Relaxed structures from a DFT study of Ni on Si's site in SiC (P63mc)

They can include metastable forms and reference structures, such as a clean host or a free molecule. Learned potentials proposed many of the starting structures, and made any amorphous part.

A periodic cell (C48NiSi47, charge -2, atomic moments summing to 1.6 μB), relaxed in r2SCAN:
96
Lattice="0 0 10.0772 9.2335 5.3309 0 0 10.6619 0" pbc="T T T"
C 1.535 2.666 1.885
C 4.614 2.664 1.886
C -0.001 5.332 1.886
C 3.076 5.332 1.89
C 6.154 5.328 1.888
C 1.539 7.998 1.886
C 4.617 7.996 1.886
C 7.697 7.996 1.886
C 3.076 10.659 1.885
C 6.155 10.66 1.89
C 7.691 13.328 1.888
C 9.227 5.327 1.992
Si 3.068 1.772 2.51
Si 1.536 4.436 2.51
Si 4.619 4.443 2.512
Si 7.713 4.454 2.514
Si 3.072 7.11 2.512
Si 6.16 7.103 2.511
Si 9.231 7.08 2.517
Si 1.513 9.786 2.517
Si 4.61 9.774 2.51
Si 7.694 9.768 2.512
Si 6.157 12.441 2.512
Si 9.23 12.446 2.511
C 3.072 1.774 4.411
C 1.536 4.447 4.408
C 4.609 4.439 4.41
C 7.678 4.433 4.431
C 3.079 7.107 4.41
C 6.156 7.105 4.412
C 9.232 7.119 4.428
C 1.547 9.767 4.427
C 4.618 9.77 4.408
C 7.693 9.776 4.41
C 6.148 12.435 4.41
C 9.23 12.441 4.412
Si 1.533 2.669 5.04
Si 4.61 2.662 5.039
Si 3.076 5.331 5.036
Si 6.152 5.324 5.043
Si 9.23 5.329 5.042
Si 1.541 7.999 5.042
Si 4.619 7.994 5.038
Si 7.698 7.998 5.042
Si 3.076 10.655 5.04
Si 6.154 10.66 5.036
Si 9.232 10.666 5.038
Si 7.686 13.329 5.043
C 0.002 0.001 6.931
C 1.54 2.678 6.917
C 4.615 2.665 6.926
C 3.078 5.333 6.922
C 6.148 5.328 6.921
C 1.542 7.991 6.922
C 4.617 7.996 6.925
C 7.692 8.002 6.921
C 3.087 10.657 6.917
C 6.156 10.661 6.922
C 9.232 10.663 6.926
C 7.687 13.321 6.921
Si 1.552 0.897 7.576
Si 0 3.55 7.56
Si 3.077 3.556 7.566
Si 6.159 3.556 7.563
Si 1.54 6.221 7.564
Si 4.618 6.219 7.567
Si 7.69 6.219 7.583
Si 3.074 8.887 7.56
Si 6.157 8.884 7.564
Si 4.617 11.548 7.565
Si 7.694 11.551 7.568
Si 9.23 14.211 7.582
C 1.679 0.972 9.398
C 7.602 6.262 9.421
C 9.221 14.109 9.421
C 0.002 3.55 9.453
C 3.094 3.579 9.456
C 6.16 3.556 9.454
C 1.545 6.203 9.454
C 4.599 6.224 9.457
C 3.075 8.888 9.453
C 6.144 8.898 9.454
C 7.689 11.532 9.457
C 4.646 11.552 9.455
Si 1.555 2.653 10.061
Si 4.624 2.67 10.069
Si 3.08 5.336 10.075
Si 6.174 5.345 10.066
Si 1.515 8.001 10.064
Si 4.611 7.998 10.068
Si 7.689 7.974 10.064
Ni 0.04 10.68 10.067
Si 3.075 10.683 10.061
Si 6.161 10.66 10.075
Si 9.231 10.656 10.069
Si 7.715 13.334 10.067

A periodic cell (C48NiSi47, atomic moments summing to 1.5 μB), relaxed in r2SCAN:
96
Lattice="0 0 10.0772 9.2335 5.3309 0 0 10.6619 0" pbc="T T T"
Si 1.546 2.672 0.003
Si 4.613 2.664 -0.001
Si 0.001 5.335 0
Si 3.081 5.34 0.003
Si 6.153 5.314 0.004
Si 1.546 8.019 0.011
Si 4.621 7.995 0.001
Si 7.721 7.992 0.007
Ni 0.013 10.668 0.027
Si 3.08 10.665 0.005
Si 6.163 10.656 0.004
Si 7.678 13.325 0.005
C 1.542 2.669 1.889
C 0.001 5.333 1.887
C 3.078 5.333 1.888
C 6.156 5.327 1.888
C 1.541 8.001 1.892
C 4.619 7.995 1.887
C 7.701 7.993 1.89
C 3.081 10.661 1.89
C 6.158 10.658 1.888
C 4.616 13.325 1.886
C 7.691 13.325 1.889
C 0.003 10.657 1.973
Si 0.007 1.777 2.524
Si 3.076 1.776 2.519
Si 1.539 4.444 2.519
Si 4.614 4.44 2.517
Si 3.078 7.108 2.52
Si 6.157 7.104 2.516
Si 1.544 9.776 2.527
Si 4.617 9.772 2.519
Si 7.696 9.772 2.519
Si 6.153 12.435 2.518
Si 9.231 12.441 2.517
Si 7.694 15.1 2.522
C 0 1.784 4.421
C 3.075 1.776 4.413
C 1.538 4.446 4.412
C 4.613 4.441 4.41
C 7.687 4.438 4.42
C 3.078 7.107 4.413
C 6.155 7.107 4.411
C 1.546 9.77 4.422
C 4.617 9.772 4.412
C 7.693 9.775 4.412
C 6.151 12.437 4.411
C 9.232 12.44 4.412
Si 0.001 0 5.027
Si 1.539 2.669 5.037
Si 4.613 2.664 5.036
Si 0 5.333 5.036
Si 3.077 5.331 5.036
Si 6.152 5.328 5.034
Si 1.54 7.997 5.038
Si 4.617 7.996 5.036
Si 7.695 7.998 5.035
Si 3.079 10.661 5.038
Si 6.154 10.661 5.037
Si 7.69 13.326 5.034
C 0.003 0.003 6.916
C 1.538 2.672 6.92
C 4.612 2.664 6.924
C 3.075 5.333 6.925
C 6.148 5.327 6.918
C 1.538 7.998 6.926
C 4.615 7.997 6.924
C 7.694 7.998 6.922
C 3.08 10.661 6.923
C 6.155 10.661 6.925
C 9.232 10.663 6.925
C 7.687 13.325 6.919
Si 7.693 6.213 7.537
Si 9.223 14.221 7.542
Si 1.541 0.894 7.556
Si 0.002 3.555 7.554
Si 3.076 3.556 7.556
Si 6.152 3.552 7.551
Si 1.536 6.224 7.555
Si 4.616 6.22 7.554
Si 3.077 8.889 7.556
Si 6.157 8.882 7.554
Si 4.615 11.549 7.557
Si 7.694 11.55 7.555
C 1.595 0.93 9.425
C 4.616 6.224 9.449
C 7.652 6.218 9.414
C 6.165 8.873 9.449
C 7.695 11.544 9.45
C 6.148 14.209 9.447
C 9.203 14.175 9.424
C 0.009 3.559 9.45
C 3.081 3.568 9.451
C 1.535 6.234 9.45
C 3.084 8.89 9.452
C 4.625 11.546 9.451

A periodic cell (C48NiSi47, charge +2), relaxed in r2SCAN:
96
Lattice="0 0 10.0772 9.2335 5.3309 0 0 10.6619 0" pbc="T T T"
Si 1.518 2.689 0.016
Si 4.609 2.66 0.002
Si 0.002 5.346 -0.001
Si 3.083 5.331 0.002
Si 6.148 5.306 0.011
Si 1.578 7.997 0.013
Si 4.632 7.988 -0.001
Si 7.715 8.027 0.013
Si 3.091 10.63 0.016
Si 6.16 10.665 0.002
Si 7.67 13.333 0.012
C 0.004 0.003 1.89
C 1.542 2.672 1.886
C 4.617 2.665 1.883
C 0.001 5.332 1.883
C 3.079 5.33 1.882
C 6.149 5.332 1.884
C 1.543 7.989 1.886
C 4.618 7.997 1.882
C 7.69 8.004 1.885
C 3.085 10.662 1.886
C 6.155 10.663 1.882
C 7.692 13.321 1.885
Si 0 1.814 2.502
Si 3.081 1.779 2.517
Si 4.608 4.439 2.52
Si 7.662 4.424 2.498
Si 1.54 4.452 2.521
Si 0 7.104 2.516
Si 3.086 7.101 2.52
Si 6.152 7.11 2.516
Si 1.57 9.756 2.501
Si 4.625 9.77 2.521
Si 7.693 9.784 2.52
Si 6.148 12.434 2.521
C 0 1.775 4.399
C 3.079 1.777 4.406
C 1.539 4.443 4.412
C 4.616 4.441 4.41
C 7.697 4.443 4.395
C 0 7.105 4.405
C 3.079 7.106 4.411
C 6.154 7.109 4.405
C 1.537 9.774 4.399
C 4.617 9.774 4.411
C 7.694 9.775 4.41
C 6.155 12.439 4.41
Si 0 0 5.003
Si 1.544 2.666 5.024
Si 4.618 2.666 5.034
Si 0.001 5.33 5.032
Si 3.079 5.33 5.035
Si 6.153 5.335 5.022
Si 1.538 7.992 5.021
Si 4.617 7.997 5.032
Si 7.69 7.998 5.021
Si 3.081 10.666 5.023
Si 6.156 10.663 5.035
Si 7.697 13.322 5.022
C 1.534 2.662 6.922
C 4.615 2.664 6.92
C 0.001 5.333 6.919
C 3.079 5.33 6.923
C 6.158 5.327 6.919
C 9.23 5.329 6.897
C 1.542 8 6.918
C 4.619 7.995 6.918
C 7.699 7.997 6.917
C 3.073 10.658 6.921
C 6.155 10.663 6.923
C 7.693 13.331 6.92
Si 0.001 3.561 7.545
Si 3.078 3.552 7.544
Si 6.152 3.551 7.546
Si 1.539 6.22 7.543
Si 4.618 6.22 7.544
Si 7.699 6.22 7.52
Si 0.003 8.889 7.521
Si 3.085 8.881 7.545
Si 6.156 8.884 7.542
Si 1.529 11.543 7.522
Si 4.615 11.55 7.544
Si 7.697 11.55 7.544
C 3.066 3.541 9.44
C 6.147 3.548 9.443
C 0.002 3.568 9.441
C 1.54 6.228 9.438
C 4.624 6.218 9.44
C 7.683 6.235 9.437
C 0.01 8.869 9.439
C 3.092 8.878 9.441
C 6.163 8.882 9.438
C 1.528 11.542 9.45
C 4.6 11.545 9.44
C 7.699 11.557 9.44
Ni 9.214 5.323 10.071

A periodic cell (C48NiSi47, charge -4), relaxed in r2SCAN:
96
Lattice="0 0 10.0772 9.2335 5.3309 0 0 10.6619 0" pbc="T T T"
Ni 9.232 5.342 0.13
C 1.542 2.68 1.894
C 4.615 2.673 1.89
C 0.001 5.34 1.889
C 3.078 5.34 1.893
C 6.149 5.339 1.892
C 1.544 7.998 1.893
C 4.619 8.005 1.89
C 7.693 8.012 1.892
C 3.086 10.669 1.894
C 6.156 10.669 1.893
C 7.691 13.33 1.893
C 0.002 0.009 2.089
Si 3.067 1.779 2.513
Si 1.539 4.444 2.51
Si 4.621 4.454 2.511
Si 7.723 4.468 2.489
Si -0.001 7.125 2.513
Si 3.071 7.118 2.51
Si 6.164 7.111 2.512
Si 9.232 7.081 2.491
Si 1.508 9.797 2.491
Si 4.611 9.786 2.51
Si 7.693 9.774 2.51
Si 6.159 12.449 2.511
C 3.069 1.78 4.417
C 4.607 4.444 4.411
C 7.67 4.435 4.425
C 1.537 4.459 4.412
C 3.086 7.111 4.411
C 6.162 7.112 4.416
C 9.231 7.142 4.424
C 1.56 9.766 4.424
C 4.623 9.775 4.413
C 7.694 9.79 4.411
C 6.145 12.441 4.411
C 9.232 12.453 4.417
Si -0.001 0.007 5.016
Si 1.523 2.677 5.045
Si 4.609 2.668 5.043
Si 0 5.348 5.043
Si 3.078 5.338 5.041
Si 6.159 5.324 5.045
Si 1.55 8.013 5.046
Si 4.625 7.998 5.042
Si 7.709 8.008 5.046
Si 3.074 10.654 5.045
Si 6.156 10.669 5.041
Si 7.683 13.345 5.046
C 0.001 0.008 6.907
C 1.536 2.684 6.92
C 4.612 2.67 6.93
C 0 5.347 6.93
C 3.079 5.34 6.928
C 6.148 5.334 6.918
C 1.549 8.002 6.919
C 4.624 8 6.929
C 7.697 8.016 6.919
C 3.085 10.662 6.919
C 6.156 10.67 6.928
C 7.686 13.332 6.919
Si 1.538 0.895 7.596
Si 0.001 3.56 7.564
Si 3.07 3.558 7.578
Si 6.159 3.564 7.563
Si 1.54 6.239 7.579
Si 4.627 6.224 7.58
Si 7.699 6.227 7.593
Si 0.002 8.897 7.594
Si 3.077 8.894 7.565
Si 6.165 8.888 7.579
Si 4.609 11.552 7.579
Si 7.696 11.568 7.579
C 1.642 0.956 9.402
C 7.596 6.286 9.397
C 0.001 8.779 9.398
C 0.002 3.569 9.453
C 3.081 3.578 9.465
C 6.152 3.56 9.453
C 1.551 6.218 9.465
C 4.604 6.226 9.466
C 3.084 8.891 9.454
C 6.153 8.908 9.465
C 7.685 11.55 9.465
C 4.633 11.553 9.465
Si 1.523 2.622 10.07
Si 4.614 2.672 10.069
Si 0 5.341 10.069
Si 3.078 5.341 10.076
Si 6.213 5.351 10.068
Si 1.501 8.046 10.069
Si 4.617 8.005 10.07
Si 7.712 7.951 10.069
Si 3.026 10.682 10.07
Si 6.157 10.669 10.076
Si 7.734 13.379 10.069

A periodic cell (C48NiSi47, charge -3, atomic moments summing to 0.9 μB), relaxed in r2SCAN:
96
Lattice="0 0 10.0772 9.2335 5.3309 0 0 10.6619 0" pbc="T T T"
Ni 0.001 10.659 0.033
C 1.534 2.67 1.885
C 4.612 2.666 1.884
C 3.074 5.333 1.888
C 6.151 5.331 1.884
C 1.539 7.999 1.882
C 4.614 7.998 1.884
C 7.691 8.001 1.885
C 3.076 10.663 1.884
C 6.152 10.664 1.888
C 9.23 10.666 1.884
C 7.69 13.329 1.882
C 9.231 5.333 2.022
Si 3.064 1.774 2.506
Si 1.534 4.438 2.505
Si 4.617 4.447 2.506
Si 7.72 4.461 2.499
Si 3.067 7.113 2.505
Si 6.158 7.105 2.506
Si 9.228 7.077 2.502
Si 1.505 9.792 2.499
Si 4.607 9.778 2.505
Si 7.691 9.77 2.506
Si 6.158 12.444 2.505
Si 9.23 12.451 2.505
C 3.07 1.777 4.409
C 4.607 4.44 4.406
C 7.676 4.435 4.425
C 1.533 4.451 4.406
C 3.08 7.107 4.405
C 6.155 7.107 4.409
C 9.229 7.129 4.425
C 1.551 9.767 4.425
C 4.618 9.771 4.405
C 7.691 9.782 4.407
C 6.146 12.438 4.404
C 9.23 12.445 4.408
Si 1.528 2.671 5.039
Si 4.609 2.663 5.036
Si 3.075 5.333 5.034
Si 6.154 5.324 5.039
Si 9.231 5.333 5.035
Si 1.543 8.005 5.038
Si 4.619 7.995 5.035
Si 7.698 8.002 5.04
Si 3.074 10.656 5.039
Si 6.152 10.665 5.035
Si 9.23 10.672 5.035
Si 7.685 13.335 5.038
C 1.536 2.678 6.915
C 4.611 2.667 6.923
C 3.075 5.334 6.92
C 6.144 5.329 6.915
C 9.232 5.333 6.924
C 1.546 7.992 6.914
C 4.617 7.997 6.921
C 7.691 8.008 6.916
C 3.085 10.66 6.915
C 6.154 10.663 6.92
C 9.23 10.667 6.922
C 7.684 13.324 6.914
Si 1.545 0.896 7.586
Si 3.071 3.556 7.569
Si 6.158 3.558 7.559
Si 1.538 6.226 7.569
Si 4.618 6.22 7.569
Si 7.687 6.225 7.587
Si -0.001 8.879 7.585
Si 3.073 8.889 7.559
Si 6.157 8.886 7.57
Si 9.23 8.885 7.559
Si 4.613 11.55 7.569
Si 7.692 11.557 7.569
C 1.657 0.961 9.4
C 6.153 3.555 9.448
C 7.574 6.291 9.4
C -0.001 8.751 9.401
C 3.078 8.886 9.447
C 9.231 8.889 9.448
C 3.084 3.575 9.457
C 1.548 6.202 9.456
C 4.595 6.224 9.457
C 6.143 8.904 9.457
C 7.684 11.536 9.457
C 4.638 11.552 9.456
Si 1.533 2.634 10.058
Si 4.615 2.668 10.064
Si 3.076 5.334 10.071
Si 6.188 5.346 10.059
Si 1.508 8.02 10.057
Si 4.61 8.001 10.064
Si 7.696 7.963 10.059
Si 3.043 10.678 10.058
Si 6.154 10.663 10.07
Si 9.232 10.661 10.064
Si 7.723 13.352 10.058

A periodic cell (C48NiSi47, charge -1, atomic moments summing to 2.2 μB), relaxed in r2SCAN:
96
Lattice="0 0 10.0772 9.2335 5.3309 0 0 10.6619 0" pbc="T T T"
Ni 9.23 5.33 0.016
C 1.536 2.666 1.886
C 4.616 2.665 1.886
C 0 5.331 1.886
C 3.078 5.332 1.888
C 6.156 5.33 1.888
C 1.54 7.999 1.887
C 4.617 7.997 1.885
C 7.696 7.997 1.887
C 3.077 10.659 1.885
C 6.156 10.662 1.888
C 7.694 13.329 1.888
C 9.23 5.33 1.983
Si 3.072 1.774 2.511
Si 1.538 4.439 2.513
Si 4.617 4.443 2.515
Si 7.698 4.446 2.526
Si -0.001 7.111 2.514
Si 3.075 7.109 2.514
Si 6.157 7.106 2.514
Si 9.232 7.097 2.521
Si 1.528 9.779 2.52
Si 4.614 9.775 2.513
Si 7.694 9.771 2.514
Si 6.156 12.44 2.515
C 3.076 1.776 4.409
C 1.539 4.445 4.409
C 4.614 4.441 4.41
C 7.685 4.437 4.429
C 0 7.109 4.412
C 3.079 7.107 4.41
C 6.156 7.108 4.412
C 9.232 7.117 4.425
C 1.546 9.769 4.424
C 4.619 9.773 4.409
C 7.694 9.776 4.41
C 6.153 12.438 4.41
Si 0 0 5.039
Si 1.537 2.668 5.038
Si 4.615 2.664 5.037
Si 0.001 5.333 5.037
Si 3.078 5.332 5.035
Si 6.154 5.329 5.042
Si 1.542 7.998 5.039
Si 4.618 7.997 5.037
Si 7.697 7.999 5.04
Si 3.079 10.659 5.037
Si 6.156 10.662 5.035
Si 7.692 13.327 5.041
C 0 0.001 6.928
C 1.541 2.672 6.919
C 4.617 2.666 6.925
C 0.001 5.331 6.924
C 3.078 5.331 6.922
C 6.15 5.33 6.923
C 1.544 7.992 6.921
C 4.617 7.997 6.924
C 7.693 8.003 6.921
C 3.085 10.66 6.919
C 6.156 10.662 6.922
C 7.691 13.323 6.923
Si 1.545 0.891 7.564
Si 0.002 3.552 7.558
Si 3.078 3.554 7.56
Si 6.159 3.556 7.559
Si 1.541 6.22 7.56
Si 4.617 6.22 7.561
Si 7.693 6.223 7.566
Si 0.003 8.882 7.565
Si 3.077 8.887 7.558
Si 6.157 8.886 7.56
Si 7.696 11.55 7.561
Si 4.618 11.55 7.56
C 7.619 6.264 9.422
C 0.002 8.798 9.421
C 1.611 11.591 9.419
C 0.002 3.552 9.452
C 3.087 3.564 9.453
C 6.16 3.556 9.453
C 1.545 6.208 9.452
C 4.604 6.225 9.453
C 3.078 8.888 9.451
C 6.148 8.896 9.453
C 7.694 11.538 9.453
C 4.631 11.553 9.453
Si 1.543 2.655 10.069
Si 4.62 2.667 10.072
Si 0.001 5.327 10.072
Si 3.079 5.332 10.076
Si 6.159 5.339 10.072
Si 1.534 7.997 10.071
Si 4.614 8 10.071
Si 7.692 7.991 10.071
Si 3.074 10.671 10.069
Si 6.158 10.663 10.076
Si 7.704 13.328 10.072

A periodic cell (C48NiSi47, charge +1, atomic moments summing to 0.7 μB), relaxed in r2SCAN:
96
Lattice="0 0 10.0772 9.2335 5.3309 0 0 10.6619 0" pbc="T T T"
Si 1.539 2.682 0.001
Si 4.611 2.662 0.003
Si 0.002 5.343 0.002
Si 3.085 5.339 0.005
Si 6.154 5.31 0.019
Si 1.564 8.01 0.017
Si 4.628 7.992 0.002
Si 7.722 8.012 0.013
Si 3.087 10.653 0.003
Si 6.164 10.661 0.005
Si 7.674 13.329 0.021
C 1.539 2.667 1.883
C 4.612 2.662 1.889
C 3.076 5.33 1.888
C 6.143 5.327 1.896
C 1.54 7.988 1.892
C 4.616 7.995 1.888
C 7.689 8 1.89
C 3.078 10.661 1.884
C 6.153 10.659 1.888
C 9.232 10.661 1.887
C 7.684 13.315 1.898
C 9.203 15.971 1.911
Si 3.075 1.776 2.518
Si 1.536 4.445 2.52
Si 4.605 4.437 2.527
Si 3.08 7.102 2.525
Si 6.15 7.106 2.522
Si 9.23 7.124 2.497
Si 1.551 9.76 2.5
Si 4.617 9.77 2.52
Si 7.691 9.778 2.524
Si 6.144 12.431 2.528
Si 9.228 12.434 2.523
Si 7.663 15.084 2.519
C -0.001 1.772 4.401
C 3.076 1.777 4.409
C 1.537 4.444 4.411
C 4.612 4.441 4.418
C 7.688 4.439 4.416
C 3.076 7.108 4.417
C 6.154 7.106 4.414
C 1.534 9.775 4.403
C 4.616 9.772 4.412
C 7.694 9.773 4.416
C 6.151 12.436 4.419
C 9.231 12.439 4.415
Si 1.541 2.668 5.026
Si 4.614 2.664 5.04
Si 0 5.331 5.038
Si 3.076 5.332 5.04
Si 6.151 5.331 5.038
Si 9.231 5.329 5.019
Si 1.536 7.997 5.032
Si 4.616 7.997 5.038
Si 7.693 7.995 5.029
Si 3.08 10.664 5.027
Si 6.155 10.66 5.04
Si 7.692 13.323 5.039
C 0.007 0.005 6.911
C 1.537 2.671 6.915
C 4.615 2.665 6.927
C 0.001 5.335 6.925
C 3.078 5.335 6.928
C 6.159 5.33 6.932
C 1.538 8.005 6.928
C 4.619 7.997 6.925
C 7.701 7.994 6.924
C 3.079 10.659 6.917
C 6.158 10.661 6.928
C 7.694 13.332 6.933
Si 1.545 0.896 7.538
Si 7.706 6.216 7.543
Si 0 8.898 7.548
Si 0.004 3.56 7.55
Si 3.077 3.557 7.552
Si 6.153 3.552 7.559
Si 1.539 6.226 7.552
Si 4.619 6.221 7.556
Si 3.083 8.886 7.552
Si 6.16 8.883 7.551
Si 4.617 11.549 7.552
Si 7.697 11.552 7.557
C 1.583 0.921 9.419
C 0.008 3.567 9.446
C 3.077 3.563 9.448
C 1.539 6.235 9.447
C 3.091 8.885 9.447
C 6.167 8.877 9.447
C 4.618 11.545 9.448
C 4.625 6.222 9.451
C 7.676 6.221 9.457
C 7.698 11.553 9.452
C 6.148 14.21 9.453
C 9.218 14.196 9.465
Ni 0.032 10.677 10.076

A periodic cell (C48NiSi47, charge -2, atomic moments summing to 1.6 μB), relaxed in r2SCAN:
96
Lattice="0 0 10.0772 9.2335 5.3309 0 0 10.6619 0" pbc="T T T"
Si 1.542 2.666 0.026
Si 4.616 2.672 0.002
Si 0 5.319 0.004
Si 3.084 5.327 0.002
Si 6.167 5.337 0.005
Si 1.532 7.991 0.001
Si 4.615 8.004 0.003
Si 7.691 7.998 0.025
Si 0.001 10.656 0.024
Si 3.068 10.667 0.004
Si 6.148 10.658 0.002
Si 7.7 13.322 0.003
C 7.613 8.041 1.84
C 9.232 15.898 1.837
C 1.608 2.704 1.85
C 3.087 5.339 1.887
C 6.161 5.335 1.89
C 1.542 7.974 1.887
C 4.599 8.001 1.889
C 3.069 10.663 1.888
C 6.138 10.675 1.888
C 9.231 10.653 1.889
C 4.63 13.331 1.887
C 7.69 13.31 1.889
Si 3.055 1.795 2.504
Si 1.543 4.412 2.504
Si 4.623 4.446 2.51
Si 3.077 7.104 2.512
Si 6.173 7.127 2.505
Si 7.683 9.75 2.505
Si 1.513 9.774 2.504
Si 4.605 9.776 2.511
Si 6.153 12.44 2.512
Si 9.23 12.427 2.511
Si 7.72 15.111 2.503
Ni 9.218 7.096 2.565
C 3.077 1.78 4.409
C 1.541 4.441 4.409
C 4.619 4.444 4.41
C 7.698 4.444 4.41
C 0 7.105 4.411
C 3.079 7.109 4.409
C 6.159 7.11 4.411
C 1.534 9.774 4.41
C 4.614 9.775 4.411
C 7.693 9.769 4.411
C 6.156 12.439 4.41
C 0.005 1.782 4.572
Si 0.003 0.025 5.05
Si 1.52 2.655 5.048
Si 4.612 2.663 5.027
Si 0.002 5.321 5.029
Si 3.074 5.328 5.027
Si 6.164 5.336 5.03
Si 1.539 8 5.028
Si 4.622 7.995 5.029
Si 3.07 10.668 5.028
Si 6.16 10.66 5.028
Si 7.696 13.332 5.029
Si 7.717 7.987 5.051
C 1.558 2.676 6.946
C 0.001 5.327 6.922
C 3.083 5.336 6.918
C 6.159 5.332 6.923
C 1.54 7.991 6.918
C 4.612 7.999 6.919
C 0 10.644 6.95
C 3.075 10.664 6.922
C 6.152 10.665 6.918
C 4.624 13.329 6.917
C 7.694 13.322 6.919
C 7.679 8.005 6.952
Si 1.535 0.894 7.567
Si 0.004 3.548 7.568
Si 3.087 3.559 7.559
Si 1.541 6.215 7.554
Si 4.621 6.223 7.555
Si 7.7 6.222 7.569
Si 0.001 8.874 7.561
Si 3.074 8.887 7.554
Si 6.147 8.891 7.563
Si 7.695 11.545 7.555
Si 4.614 11.554 7.554
Si 6.16 14.217 7.556
C 3.097 3.564 9.436
C 1.542 6.213 9.449
C 0.001 8.866 9.435
C 3.071 8.885 9.449
C 6.141 8.894 9.437
C 7.692 11.544 9.45
C 4.613 11.556 9.449
C 1.539 0.889 9.454
C 0.001 3.552 9.454
C 4.623 6.225 9.451
C 7.699 6.221 9.455
C 6.164 14.218 9.451

A periodic cell (C48NiSi47, atomic moments summing to 1.5 μB), relaxed in r2SCAN:
96
Lattice="0 0 10.0772 9.2335 5.3309 0 0 10.6619 0" pbc="T T T"
Si 1.544 2.664 0
Si 0.003 5.327 0
Si 3.079 5.331 0
Si 4.619 13.326 0
C 9.2 15.948 1.845
C 1.599 2.698 1.863
C 0.005 5.329 1.889
C 3.078 5.34 1.888
C 6.143 5.323 1.885
C 1.53 8.007 1.885
C 4.609 7.998 1.886
C 7.638 7.989 1.859
C 6.159 10.648 1.887
C 3.08 10.665 1.887
C 4.624 13.32 1.887
C 7.693 13.317 1.885
Ni 0.01 1.778 2.517
Si 3.081 1.778 2.525
Si 1.542 4.442 2.526
Si 4.611 4.438 2.521
Si 7.676 4.44 2.521
Si 3.076 7.114 2.524
Si 6.144 7.089 2.527
Si 1.541 9.794 2.526
Si 4.615 9.769 2.521
Si 7.714 9.766 2.533
Si 6.16 12.432 2.523
Si 9.23 12.439 2.52
C 3.079 1.778 4.416
C 1.541 4.447 4.417
C 4.613 4.441 4.415
C 7.689 4.441 4.412
C 3.074 7.112 4.415
C 6.149 7.106 4.416
C 1.535 9.779 4.414
C 4.614 9.774 4.414
C 7.694 9.772 4.419
C 6.154 12.436 4.414
C 9.231 12.439 4.414
C 9.232 7.119 4.482
Si 1.538 2.669 5.039
Si 4.616 2.665 5.039
Si 0.002 5.33 5.041
Si 3.077 5.333 5.039
Si 6.153 5.33 5.039
Si 9.226 5.337 5.034
Si 1.536 8 5.036
Si 4.615 7.997 5.039
Si 7.693 7.994 5.041
Si 3.076 10.665 5.04
Si 6.155 10.66 5.039
Si 7.693 13.327 5.037
C 1.546 2.67 6.933
C 0.001 5.331 6.927
C 3.079 5.334 6.926
C 6.154 5.329 6.924
C 1.54 7.996 6.924
C 4.615 7.997 6.926
C 7.69 7.999 6.933
C 0 10.659 6.928
C 3.079 10.662 6.926
C 6.155 10.662 6.926
C 4.62 13.327 6.926
C 7.694 13.325 6.923
Si 7.693 6.219 7.549
Si 1.541 0.891 7.554
Si 0.003 3.553 7.556
Si 3.084 3.557 7.557
Si 1.54 6.22 7.557
Si 4.618 6.221 7.556
Si 0 8.882 7.551
Si 3.078 8.886 7.556
Si 6.155 8.886 7.556
Si 7.696 11.55 7.557
Si 4.618 11.551 7.558
Si 6.157 14.215 7.556
C 1.541 0.89 9.448
C 3.089 3.558 9.447
C 7.691 6.214 9.44
C 0.001 8.878 9.442
C 0.005 3.552 9.451
C 1.541 6.22 9.454
C 4.619 6.221 9.451
C 3.079 8.887 9.452
C 6.154 8.885 9.45
C 4.62 11.549 9.454
C 7.698 11.547 9.452
C 6.16 14.213 9.451
Si 6.153 5.328 10.073
Si 9.23 5.335 10.055
Si 1.539 7.999 10.073
Si 4.616 7.996 10.076
Si 7.702 7.984 10.059
Si 3.077 10.664 10.076
Si 6.16 10.659 10.075
Si 7.696 13.325 10.075

A periodic cell (C48NiSi47, charge +2), relaxed in r2SCAN:
96
Lattice="0 0 10.0772 9.2335 5.3309 0 0 10.6619 0" pbc="T T T"
Si 3.068 5.337 0.001
Si 6.146 5.33 -0.001
Si 4.613 7.994 0
Si 4.612 13.323 0.001
Si 7.686 13.333 0
C 1.538 2.667 1.888
C 4.599 2.664 1.889
C 3.064 5.323 1.889
C 6.143 5.329 1.892
C 1.534 8.007 1.887
C 4.614 8.001 1.889
C 7.664 8.023 1.879
C 0.003 10.635 1.879
C 3.084 10.659 1.887
C 6.155 10.661 1.887
C 9.23 10.677 1.888
C 7.694 13.332 1.889
Si 4.605 4.44 2.534
Si 7.66 4.446 2.545
Si 1.514 4.475 2.548
Si 3.076 7.111 2.536
Si 6.137 7.085 2.544
Ni 9.215 7.105 2.506
Si 1.575 9.776 2.545
Si 4.625 9.769 2.531
Si 7.71 9.811 2.544
Si 3.092 12.407 2.549
Si 6.155 12.444 2.536
Si 9.23 12.455 2.531
C -0.001 1.782 4.421
C 4.613 4.444 4.421
C 7.685 4.441 4.422
C 1.537 4.455 4.423
C 3.076 7.111 4.422
C 6.144 7.109 4.421
C 1.544 9.77 4.421
C 4.615 9.776 4.42
C 7.69 9.789 4.421
C 3.083 12.437 4.423
C 6.152 12.443 4.421
C 9.231 12.445 4.42
Si 1.568 2.687 5.03
Si 1.538 7.993 5.05
Si 7.66 8.021 5.027
Si 7.691 13.324 5.05
Si 9.232 15.959 5.028
Si 4.62 2.671 5.051
Si 3.082 5.338 5.051
Si 6.146 5.331 5.054
Si 4.609 8.003 5.051
Si 3.082 10.661 5.054
Si 6.147 10.67 5.05
Si 9.231 10.674 5.053
C 1.529 2.665 6.921
C 4.614 2.667 6.935
C 3.074 5.335 6.935
C 6.15 5.332 6.933
C 9.231 5.344 6.919
C 1.537 8.001 6.934
C 4.614 7.998 6.935
C 7.7 7.997 6.918
C 3.079 10.663 6.933
C 6.155 10.667 6.934
C 9.231 10.671 6.932
C 7.69 13.333 6.934
Si 7.686 6.22 7.546
Si 6.151 8.891 7.549
Si 9.232 8.898 7.544
Si 1.545 11.55 7.544
Si 3.078 3.559 7.553
Si 6.151 3.557 7.565
Si 1.537 6.226 7.564
Si 4.613 6.221 7.565
Si 3.078 8.887 7.563
Si 4.617 11.553 7.564
Si 7.693 11.557 7.563
Si 9.232 14.217 7.551
C 1.541 0.889 9.444
C 7.689 6.222 9.447
C 9.231 8.895 9.445
C 3.07 3.554 9.464
C 6.149 3.557 9.46
C 1.536 6.227 9.457
C 4.612 6.22 9.46
C 3.079 8.889 9.457
C 6.155 8.886 9.458
C 4.616 11.55 9.457
C 7.695 11.557 9.457
C 9.23 14.223 9.459
Si 1.515 2.657 10.041
Si 9.232 5.351 10.041
Si 7.706 7.995 10.041
Si 1.542 8.003 10.075
Si 3.083 10.661 10.073
Si 6.159 10.669 10.074
Si 9.232 10.675 10.074
